Relaxed structures from a DFT study of Y on In's site in In2O3 (Ia-3)

They can include metastable forms and reference structures, such as a clean host or a free molecule. Learned potentials proposed many of the starting structures, and made any amorphous part.

A periodic cell (In63O96Y, charge +1, net moment 1 μB), relaxed in HSEsol:
160
Lattice="-10.0584 0 10.0584 -10.0584 0 -10.0584 0 -10.0584 -10.0584" pbc="T T T"
O -8.858 -8.957 -16.628
O -11.596 -8.882 -16.172
In -10.047 -7.543 -15.422
In -7.544 -9.72 -15.087
O -13.542 -8.866 -13.996
O -8.961 -8.507 -13.893
O -11.166 -6.579 -13.908
O -6.231 -8.957 -13.546
In -9.722 -10.056 -12.569
In -14.754 -10.05 -12.575
In -12.573 -7.546 -12.583
In -7.553 -7.544 -12.579
In -10.399 -5.034 -12.573
O -11.25 -8.956 -11.608
O -8.875 -6.134 -11.607
O -13.991 -8.499 -11.254
O -4.001 -8.534 -11.301
O -6.149 -6.573 -11.253
O -8.505 -8.874 -11.16
O -11.612 -6.23 -11.17
O -11.168 -3.489 -11.245
In -10.055 -7.546 -10.396
In -12.574 -9.71 -10.058
Y -2.515 -9.748 -10.058
In -7.539 -5.368 -10.066
In -12.574 -4.71 -10.058
In -5.067 -7.584 -9.76
In -15.092 -7.546 -9.719
In -10.045 -2.552 -9.714
O -3.339 -6.305 -9.132
O -16.642 -8.874 -8.955
O -6.592 -8.879 -8.951
O -11.156 -8.499 -8.862
O -8.92 -6.587 -8.869
O -13.535 -6.23 -8.946
O -8.49 -3.855 -8.945
O -13.979 -3.489 -8.87
O -11.578 -1.258 -8.92
O -1.03 -8.534 -8.814
O -13.897 -8.956 -8.507
O -3.863 -8.91 -8.48
O -16.272 -6.134 -8.508
O -6.137 -6.144 -8.524
O -11.239 -3.977 -8.502
O -8.855 -1.116 -8.504
In -15.425 -10.056 -7.546
In -10.393 -10.05 -7.54
In -2.472 -7.574 -7.526
In -17.594 -7.544 -7.537
In -12.574 -7.546 -7.532
In -7.534 -7.548 -7.539
In -14.748 -5.034 -7.542
In -9.71 -5.045 -7.533
In -4.71 -4.998 -7.515
In -12.557 -2.553 -7.53
In -7.544 -2.512 -7.54
In -10.365 -0.037 -7.507
O -8.867 -8.95 -6.574
O -1.185 -6.133 -6.591
O -16.275 -3.924 -6.583
O -6.227 -3.922 -6.576
O -13.893 -1.11 -6.595
O -11.238 -6.14 -6.535
O -3.921 -6.569 -6.291
O -16.186 -8.507 -6.222
O -6.129 -8.5 -6.218
O -13.981 -6.58 -6.207
O -8.954 -3.479 -6.214
O -11.165 -1.563 -6.2
O -11.606 -8.866 -6.119
O -18.564 -6.215 -6.131
O -8.495 -6.221 -6.131
O -13.537 -3.846 -6.122
O -3.479 -3.838 -6.133
O -6.581 -1.187 -6.134
In -10.06 -7.543 -5.351
In -15.09 -2.513 -5.374
In -5.038 -2.506 -5.368
In -7.544 -9.717 -5.028
In -12.583 -5.368 -5.016
In -2.505 -5.368 -5.041
In -17.603 -4.685 -5.028
In -7.544 -4.687 -5.028
In -12.58 -0.344 -5.03
In -15.1 -7.543 -4.693
In -5.029 -7.543 -4.706
In -10.051 -2.506 -4.689
O -13.551 -8.882 -3.944
O -16.642 -6.215 -3.926
O -6.594 -6.221 -3.926
O -11.61 -3.838 -3.924
O -1.551 -3.846 -3.935
O -3.924 -1.563 -3.857
O -8.508 -1.187 -3.923
O -8.959 -8.5 -3.839
O -11.168 -6.569 -3.765
O -16.193 -3.472 -3.842
O -6.134 -3.479 -3.843
O -13.992 -1.545 -3.845
O -6.221 -8.95 -3.483
O -13.903 -6.133 -3.466
O -3.851 -6.141 -3.521
O -18.931 -3.924 -3.474
O -8.862 -3.922 -3.481
O -11.248 -1.105 -3.471
In -12.617 -7.574 -2.531
In -7.554 -7.548 -2.518
In -15.435 -5.023 -2.519
In -10.378 -4.998 -2.542
In -5.379 -5.045 -2.524
In -2.532 -2.553 -2.527
In -17.607 -2.512 -2.516
In -12.58 -2.499 -2.53
In -7.545 -2.512 -2.517
In -4.724 -0.037 -2.55
O -11.226 -8.91 -1.577
O -3.85 -3.977 -1.555
O -13.901 -3.902 -1.56
O -16.279 -1.1 -1.556
O -6.233 -1.116 -1.553
O -8.951 -6.144 -1.533
O -6.169 -6.587 -1.188
O -11.146 -3.512 -1.199
O -19.018 -1.555 -1.182
O -8.967 -1.56 -1.189
O -8.497 -8.879 -1.106
O -6.599 -3.855 -1.112
O -16.638 -3.838 -1.106
O -3.51 -1.258 -1.137
O -13.533 -1.189 -1.099
O -11.75 -6.305 -0.924
In -10.022 -7.584 -0.297
In -5.043 -2.552 -0.343
In -15.1 -2.504 -0.348
In -7.549 -5.368 0.009
In -12.574 -4.574 0.001
In -17.598 -0.348 0.003
In -7.549 -0.348 -0.001
In -10.047 -2.504 0.349
O -8.509 -3.838 1.107
O -11.614 -1.189 1.101
O -8.94 -6.573 1.196
O -14.001 -3.512 1.201
O -16.18 -1.56 1.19
O -6.129 -1.555 1.183
O -11.246 -3.902 1.562
O -8.869 -1.1 1.558
In -9.712 -5.023 2.52
In -12.567 -2.499 2.532
In -7.54 -2.512 2.517
In -5.372 -0.003 2.523
O -13.899 -1.105 3.473
O -8.955 -3.472 3.844
O -11.155 -1.545 3.847
O -6.581 -1.183 3.926
In -12.568 -0.344 5.031
In -10.057 -2.513 5.375
O -8.508 -1.183 6.134
O -11.255 -1.109 6.597
In -9.717 -0.003 7.537

A periodic cell (In63O96Y), relaxed in HSEsol:
160
Lattice="-10.0584 0 10.0584 -10.0584 0 -10.0584 0 -10.0584 -10.0584" pbc="T T T"
O -8.861 -8.95 -16.629
O -11.606 -8.872 -16.183
In -10.055 -7.539 -15.423
In -7.544 -9.718 -15.087
O -13.536 -8.873 -13.983
O -8.959 -8.504 -13.895
O -11.164 -6.581 -13.898
O -6.228 -8.95 -13.545
In -12.573 -7.546 -12.572
In -7.548 -7.54 -12.573
In -10.401 -5.029 -12.571
O -11.247 -8.956 -11.609
O -8.876 -6.132 -11.61
O -3.988 -8.487 -11.287
O -8.505 -8.869 -11.162
O -13.985 -8.507 -11.246
O -6.148 -6.567 -11.246
O -11.612 -6.222 -11.163
O -11.167 -3.478 -11.245
In -10.06 -7.545 -10.398
In -12.574 -9.719 -10.058
Y -2.515 -9.719 -10.058
In -7.549 -5.366 -10.06
In -12.574 -4.697 -10.058
In -15.087 -7.545 -9.718
In -5.047 -7.529 -9.72
In -10.049 -2.535 -9.711
O -16.642 -8.869 -8.954
O -6.586 -8.869 -8.953
O -13.536 -6.222 -8.953
O -3.472 -6.218 -8.956
O -11.163 -8.506 -8.87
O -8.954 -6.584 -8.871
O -8.502 -3.845 -8.948
O -13.98 -3.478 -8.871
O -11.583 -1.237 -8.92
O -1.042 -8.487 -8.829
O -13.9 -8.956 -8.507
O -3.862 -8.915 -8.473
O -16.271 -6.132 -8.505
O -6.22 -6.128 -8.503
O -11.244 -3.956 -8.504
O -8.861 -1.105 -8.5
In -5.374 -10.051 -7.534
In -17.599 -7.54 -7.542
In -12.574 -7.546 -7.543
In -7.547 -7.544 -7.543
In -2.501 -7.531 -7.529
In -14.746 -5.029 -7.545
In -9.715 -5.038 -7.538
In -4.686 -5.03 -7.544
In -12.558 -2.539 -7.528
In -7.54 -2.515 -7.54
In -10.378 -0.009 -7.519
O -8.873 -8.954 -6.582
O -11.246 -6.139 -6.579
O -1.181 -6.123 -6.573
O -16.272 -3.921 -6.583
O -6.216 -3.927 -6.583
O -13.896 -1.106 -6.588
O -16.188 -8.504 -6.221
O -6.14 -8.501 -6.212
O -13.983 -6.581 -6.218
O -3.924 -6.578 -6.213
O -8.954 -3.478 -6.214
O -11.16 -1.555 -6.2
O -11.612 -8.873 -6.133
O -18.561 -6.213 -6.132
O -8.505 -6.218 -6.131
O -13.535 -3.844 -6.129
O -3.475 -3.842 -6.135
O -6.581 -1.186 -6.132
In -10.061 -7.545 -5.369
In -15.087 -2.512 -5.371
In -5.031 -2.517 -5.377
In -7.544 -9.714 -5.029
In -12.572 -5.37 -5.031
In -2.517 -5.37 -5.026
In -17.603 -4.682 -5.029
In -7.544 -4.689 -5.029
In -12.573 -0.342 -5.026
In -15.092 -7.539 -4.693
In -5.028 -7.545 -4.688
In -10.058 -2.517 -4.68
O -13.541 -8.872 -3.933
O -16.644 -6.213 -3.925
O -6.584 -6.218 -3.926
O -11.614 -3.842 -3.923
O -1.554 -3.844 -3.928
O -3.929 -1.555 -3.857
O -8.508 -1.186 -3.925
O -8.949 -8.501 -3.845
O -11.165 -6.578 -3.844
O -16.196 -3.47 -3.843
O -6.135 -3.477 -3.843
O -13.985 -1.553 -3.842
O -6.216 -8.954 -3.475
O -13.908 -6.123 -3.484
O -3.843 -6.139 -3.479
O -18.933 -3.921 -3.474
O -8.873 -3.927 -3.474
O -11.248 -1.105 -3.469
In -9.714 -10.051 -2.523
In -12.588 -7.531 -2.528
In -7.542 -7.544 -2.514
In -15.434 -5.023 -2.516
In -10.402 -5.03 -2.513
In -5.374 -5.038 -2.519
In -17.607 -2.51 -2.512
In -12.575 -2.515 -2.513
In -7.548 -2.515 -2.517
In -2.531 -2.539 -2.529
In -14.748 0 -2.513
In -9.72 0.001 -2.513
In -4.711 -0.009 -2.538
O -11.227 -8.915 -1.585
O -8.869 -6.128 -1.554
O -3.845 -3.956 -1.553
O -13.904 -3.925 -1.552
O -16.278 -1.101 -1.552
O -6.228 -1.105 -1.558
O -6.135 -6.584 -1.186
O -11.164 -3.477 -1.186
O -8.958 -1.553 -1.187
O -19.021 -1.548 -1.183
O -8.503 -8.869 -1.104
O -11.617 -6.218 -1.101
O -16.646 -3.834 -1.103
O -6.587 -3.845 -1.109
O -13.537 -1.188 -1.103
O -3.506 -1.237 -1.137
In -10.042 -7.529 -0.337
In -15.089 -2.513 -0.34
In -5.04 -2.535 -0.346
In -7.54 -5.366 0.003
In -12.574 -4.687 0.001
In -17.604 -0.34 0.002
In -7.544 -0.34 -0.001
In -10.058 -2.513 0.341
O -8.501 -3.834 1.105
O -11.611 -1.188 1.104
O -8.941 -6.567 1.188
O -13.983 -3.477 1.187
O -16.19 -1.553 1.188
O -6.127 -1.548 1.184
O -11.243 -3.925 1.554
O -8.869 -1.101 1.553
In -9.713 -5.023 2.517
In -12.572 -2.515 2.514
In -7.54 -2.51 2.513
In -15.428 0.001 2.514
In -10.399 0 2.514
O -13.899 -1.105 3.47
O -8.951 -3.47 3.844
O -11.162 -1.553 3.843
O -6.582 -1.183 3.926
In -12.574 -0.342 5.027
In -10.06 -2.512 5.372
O -8.507 -1.183 6.133
O -11.252 -1.106 6.589
